Relaxed crystal structures

WRePt2 (Pmm2), relaxed in r2SCAN:
{"group": "Pmm2", "cell": {"a": 2.731, "b": 4.467, "c": 4.923}, "sites": [["W", "1a", 0, 0, 0], ["Pt", "1c", 0.5, 0, 0.4956], ["Re", "1b", 0, 0.5, 0.313], ["Pt", "1d", 0.5, 0.5, 0.8148]]}

W3Ir2Pt3 (Amm2), relaxed in r2SCAN:
{"group": "Amm2", "cell": {"a": 4.483, "b": 5.516, "c": 9.704}, "sites": [["W", "2a", 0, 0, 0], ["Pt", "2a", 0, 0, 0.5042], ["Ir", "4d", 0, 0.2524, 0.2484], ["W", "2b", 0.5, 0, 0.1702], ["W", "2b", 0.5, 0, 0.664], ["Pt", "4e", 0.5, 0.2554, 0.4176]]}

TiTa3Pt8 (Amm2), relaxed in r2SCAN:
{"group": "Amm2", "cell": {"a": 9.456, "b": 8.44, "c": 4.797}, "sites": [["Ti", "2a", 0, 0, 0], ["Pt", "4d", 0, 0.3388, 0.0254], ["Ta", "4c", 0.2459, 0, 0.4518], ["Pt", "8f", 0.2495, 0.3384, 0.4404], ["Ta", "2b", 0.5, 0, 0.9898], ["Pt", "4e", 0.5, 0.3385, 0.0022]]}

TaW3Ir4Pt4 (Amm2), relaxed in r2SCAN:
{"group": "Amm2", "cell": {"a": 8.964, "b": 8.323, "c": 4.849}, "sites": [["Ta", "2a", 0, 0, 0], ["Pt", "4d", 0, 0.3345, 0.0098], ["W", "4c", 0.2548, 0, 0.3773], ["Ir", "8f", 0.2516, 0.3325, 0.3612], ["W", "2b", 0.5, 0, 0.0198], ["Pt", "4e", 0.5, 0.3327, 0.0271]]}

TiTaIr3Pt3 (R-3m), relaxed in PBEsol:
{"group": "R-3m", "cell": {"a": 5.504, "c": 13.45}, "sites": [["Ti", "3a", 0, 0, 0], ["Pt", "9e", 0.5, 0, 0], ["Ta", "3b", 0, 0, 0.5], ["Ir", "9d", 0.5, 0, 0.5]]}

TiV3Pt8 (Amm2), relaxed in r2SCAN:
{"group": "Amm2", "cell": {"a": 9.003, "b": 8.308, "c": 4.751}, "sites": [["Ti", "2a", 0, 0, 0], ["Pt", "4d", 0, 0.3379, 0.0117], ["V", "4c", 0.2532, 0, 0.4005], ["Pt", "8f", 0.2515, 0.3362, 0.3826], ["V", "2b", 0.5, 0, 0.0184], ["Pt", "4e", 0.5, 0.336, 0.0309]]}

TaW3Ir4Pt4 (C2/m), relaxed in r2SCAN:
{"group": "C2/m", "cell": {"a": 4.77, "b": 8.399, "c": 9.19, "beta": 100.5}, "sites": [["Ta", "2a", 0, 0, 0], ["Pt", "4g", 0, 0.3361, 0], ["W", "4i", 0.7369, 0, 0.2542], ["Ir", "8j", 0.7473, 0.3366, 0.2507], ["W", "2d", 0, 0.5, 0.5], ["Pt", "4h", 0, 0.1637, 0.5]]}

Ta4RhPt7 (C2), relaxed in r2SCAN:
{"group": "C2", "cell": {"a": 4.81, "b": 8.548, "c": 9.359, "beta": 101.66}, "sites": [["Ta", "2a", 0, -0.0006, 0], ["Rh", "2a", 0, 0.3391, 0], ["Pt", "2a", 0, 0.6653, 0], ["Ta", "4c", 0.7484, -0.0009, 0.2476], ["Pt", "4c", 0.7527, 0.3367, 0.2482], ["Pt", "4c", 0.7495, 0.6642, 0.2484], ["Ta", "2b", 0, 0.5, 0.5], ["Pt", "2b", 0, 0.1633, 0.5], ["Pt", "2b", 0, 0.8365, 0.5]]}

TaPt2 (Cmcm), relaxed in r2SCAN:
{"group": "Cmcm", "cell": {"a": 2.827, "b": 14.63, "c": 4.57}, "sites": [["Ta", "4c", 0, 0.1125, 0.25], ["Pt", "4c", 0, 0.4462, 0.25], ["Pt", "4c", 0, 0.7761, 0.25]]}

Nb3WIr2Pt6 (Amm2), relaxed in r2SCAN:
{"group": "Amm2", "cell": {"a": 9.064, "b": 2.802, "c": 14.626}, "sites": [["W", "2a", 0, 0, 0.111], ["Ir", "2a", 0, 0, 0.4442], ["Ir", "2a", 0, 0, 0.775], ["Nb", "4c", 0.2447, 0, 0.8875], ["Pt", "4c", 0.2457, 0, 0.5543], ["Pt", "4c", 0.2464, 0, 0.2234], ["Nb", "2b", 0.5, 0, 0.1124], ["Pt", "2b", 0.5, 0, 0.4472], ["Pt", "2b", 0.5, 0, 0.7769]]}

Nb3WIr2Pt6 (Pmm2), relaxed in PBEsol:
{"group": "Pmm2", "cell": {"a": 2.786, "b": 4.494, "c": 14.593}, "sites": [["Ir", "1d", 0.5, 0.5, 0.056], ["W", "1a", 0, 0, 0.1108], ["Ir", "1b", 0, 0.5, 0.2188], ["Pt", "1c", 0.5, 0, 0.2711], ["Nb", "1d", 0.5, 0.5, 0.3836], ["Pt", "1a", 0, 0, 0.443], ["Pt", "1b", 0, 0.5, 0.5515], ["Nb", "1c", 0.5, 0, 0.6113], ["Pt", "1d", 0.5, 0.5, 0.7216], ["Pt", "1a", 0, 0, 0.7782], ["Nb", "1b", 0, 0.5, 0.8892], ["Pt", "1c", 0.5, 0, 0.9481]]}

Nb3WIr2Pt6 (C2), relaxed in r2SCAN:
{"group": "C2", "cell": {"a": 4.82, "b": 8.489, "c": 9.275, "beta": 100.62}, "sites": [["W", "2a", 0, 0, 0], ["Ir", "2a", 0, 0.337, 0], ["Pt", "2a", 0, 0.6655, 0], ["Nb", "4c", 0.7602, -0.0042, 0.2449], ["Pt", "4c", 0.754, 0.3361, 0.2495], ["Pt", "4c", 0.7552, 0.6638, 0.2496], ["Nb", "2b", 0, 0.4986, 0.5], ["Pt", "2b", 0, 0.1661, 0.5], ["Ir", "2b", 0, 0.8369, 0.5]]}

TaW4Pt7 (C2), relaxed in r2SCAN:
{"group": "C2", "cell": {"a": 4.849, "b": 8.394, "c": 9.232, "beta": 99.38}, "sites": [["W", "2a", 0, 0, 0], ["W", "2a", 0, 0.3322, 0], ["Pt", "2a", 0, 0.6648, 0], ["W", "4c", 0.7669, -0.0001, 0.2438], ["Pt", "4c", 0.7609, 0.3406, 0.2483], ["Pt", "4c", 0.7577, 0.6692, 0.2486], ["Ta", "2b", 0, 0.4974, 0.5], ["Pt", "2b", 0, 0.1626, 0.5], ["Pt", "2b", 0, 0.8364, 0.5]]}

Ta4Ni3IrPt4 (Pm), relaxed in r2SCAN:
{"group": "Pm", "cell": {"a": 4.779, "b": 9.228, "c": 4.747, "beta": 121.04}, "sites": [["Ta", "1a", 0, 0, 0], ["Ir", "1a", 0.3586, 0, 0.6698], ["Pt", "1a", 0.6898, 0, 0.3426], ["Ta", "2c", 0.4492, 0.2488, 0.4583], ["Ni", "2c", 0.7666, 0.2519, 0.0939], ["Pt", "2c", 0.0997, 0.2583, 0.7757], ["Ta", "1b", 0.974, 0.5, 0.9909], ["Ni", "1b", 0.3363, 0.5, 0.652], ["Pt", "1b", 0.6644, 0.5, 0.3287]]}

Nb3WIr2Pt6 (Pmm2), relaxed in r2SCAN:
{"group": "Pmm2", "cell": {"a": 2.798, "b": 4.522, "c": 14.669}, "sites": [["Ir", "1d", 0.5, 0.5, 0.056], ["W", "1a", 0, 0, 0.1108], ["Ir", "1b", 0, 0.5, 0.2189], ["Pt", "1c", 0.5, 0, 0.2703], ["Nb", "1d", 0.5, 0.5, 0.383], ["Pt", "1a", 0, 0, 0.4428], ["Pt", "1b", 0, 0.5, 0.5512], ["Nb", "1c", 0.5, 0, 0.6115], ["Pt", "1d", 0.5, 0.5, 0.7218], ["Pt", "1a", 0, 0, 0.7782], ["Nb", "1b", 0, 0.5, 0.8895], ["Pt", "1c", 0.5, 0, 0.9483]]}

TaNb2MoIr2Pt6 (Pmm2), relaxed in r2SCAN:
{"group": "Pmm2", "cell": {"a": 2.802, "b": 4.52, "c": 14.64}, "sites": [["Ir", "1d", 0.5, 0.5, 0.056], ["Mo", "1a", 0, 0, 0.1111], ["Ir", "1b", 0, 0.5, 0.2192], ["Pt", "1c", 0.5, 0, 0.271], ["Nb", "1d", 0.5, 0.5, 0.3834], ["Pt", "1a", 0, 0, 0.4435], ["Pt", "1b", 0, 0.5, 0.5523], ["Nb", "1c", 0.5, 0, 0.612], ["Pt", "1d", 0.5, 0.5, 0.7243], ["Pt", "1a", 0, 0, 0.7783], ["Ta", "1b", 0, 0.5, 0.8905], ["Pt", "1c", 0.5, 0, 0.948]]}
